Relaxed crystal structures

HoOs2Si2 (I4/mmm), relaxed in PBE:
{"group": "I4/mmm", "cell": {"a": 4.161, "c": 9.676}, "sites": [["Ho", "2a", 0, 0, 0], ["Os", "4d", 0, 0.5, 0.25], ["Si", "4e", 0, 0, 0.373]]}

HoIrSi (Pnma), relaxed in PBE:
{"group": "Pnma", "cell": {"a": 6.833, "b": 4.223, "c": 7.426}, "sites": [["Ho", "4c", 0.0018, 0.25, 0.6872], ["Ir", "4c", 0.1574, 0.25, 0.0679], ["Si", "4c", 0.2977, 0.25, 0.3905]]}

HoPtSi (Pnma), relaxed in PBE:
{"group": "Pnma", "cell": {"a": 6.974, "b": 4.285, "c": 7.462}, "sites": [["Ho", "4c", -0.0033, 0.25, 0.7007], ["Pt", "4c", 0.1995, 0.25, 0.0846], ["Si", "4c", 0.3129, 0.25, 0.4114]]}

HoAuSi (P63mc), relaxed in PBE:
{"group": "P6_3mc", "cell": {"a": 4.305, "c": 7.619}, "sites": [["Ho", "2a", 0, 0, 0.25], ["Au", "2b", "1/3", "2/3", 0.0174], ["Si", "2b", "1/3", "2/3", 0.474]]}

HoPt2Si (Pnma), relaxed in PBE:
{"group": "Pnma", "cell": {"a": 7.304, "b": 6.977, "c": 5.51}, "sites": [["Ho", "4c", 0.0261, 0.25, 0.1354], ["Pt", "8d", 0.1815, 0.0508, 0.5918], ["Si", "4c", 0.3797, 0.25, 0.8646]]}

Ho2MgSi2 (P4/mbm), relaxed in PBE:
{"group": "P4/mbm", "cell": {"a": 7.143, "c": 4.188}, "sites": [["Ho", "4h", 0.1782, 0.6782, 0.5], ["Mg", "2a", 0, 0, 0], ["Si", "4g", 0.3815, 0.8815, 0]]}

HoIr2BeSi (I4mm), relaxed in PBE:
{"group": "I4mm", "cell": {"a": 4.085, "c": 9.409}, "sites": [["Ho", "2a", 0, 0, 0], ["Ir", "4b", 0, 0.5, 0.2451], ["Si", "2a", 0, 0, 0.3743], ["Be", "2a", 0, 0, 0.6292]]}

HoNiSi (Pnma), relaxed in PBE:
{"group": "Pnma", "cell": {"a": 6.844, "b": 4.147, "c": 7.144}, "sites": [["Ho", "4c", -0.0089, 0.25, 0.701], ["Ni", "4c", 0.1867, 0.25, 0.082], ["Si", "4c", 0.3086, 0.25, 0.4115]]}

HoTiSi (P4/nmm), relaxed in PBE:
{"group": "P4/nmm", "origin": 2, "cell": {"a": 4.025, "c": 7.537}, "sites": [["Ho", "2c", 0.25, 0.25, 0.6554], ["Ti", "2a", 0.75, 0.25, 0], ["Si", "2c", 0.25, 0.25, 0.2389]]}

HoPdSi (Pnma), relaxed in PBE:
{"group": "Pnma", "cell": {"a": 6.973, "b": 4.3, "c": 7.489}, "sites": [["Ho", "4c", -0.0015, 0.25, 0.7028], ["Pd", "4c", 0.1905, 0.25, 0.0809], ["Si", "4c", 0.3004, 0.25, 0.4084]]}

Ho3Pt2Si3 (Cmcm), relaxed in PBE:
{"group": "Cmcm", "cell": {"a": 4.269, "b": 10.31, "c": 14.107}, "sites": [["Ho", "8f", 0, 0.4092, 0.1113], ["Ho", "4c", 0, 0.1296, 0.25], ["Pt", "8f", 0, 0.6954, 0.1011], ["Si", "8f", 0, 0.1127, 0.035], ["Si", "4c", 0, 0.8345, 0.25]]}

HoIr2Si (I41/amd), relaxed in PBE:
{"group": "I4_1/amd", "origin": 1, "cell": {"a": 4.063, "c": 34.796}, "sites": [["Ho", "8e", 0, 0, 0.325], ["Ir", "4a", 0, 0, 0], ["Ir", "4b", 0, 0, 0.5], ["Ir", "8e", 0, 0, 0.1461], ["Si", "8e", 0, 0, 0.2129]]}

HoCuSi (P63/mmc), relaxed in PBE:
{"group": "P6_3/mmc", "cell": {"a": 4.129, "c": 7.478}, "sites": [["Ho", "2a", 0, 0, 0], ["Cu", "2d", "1/3", "2/3", 0.75], ["Si", "2c", "1/3", "2/3", 0.25]]}
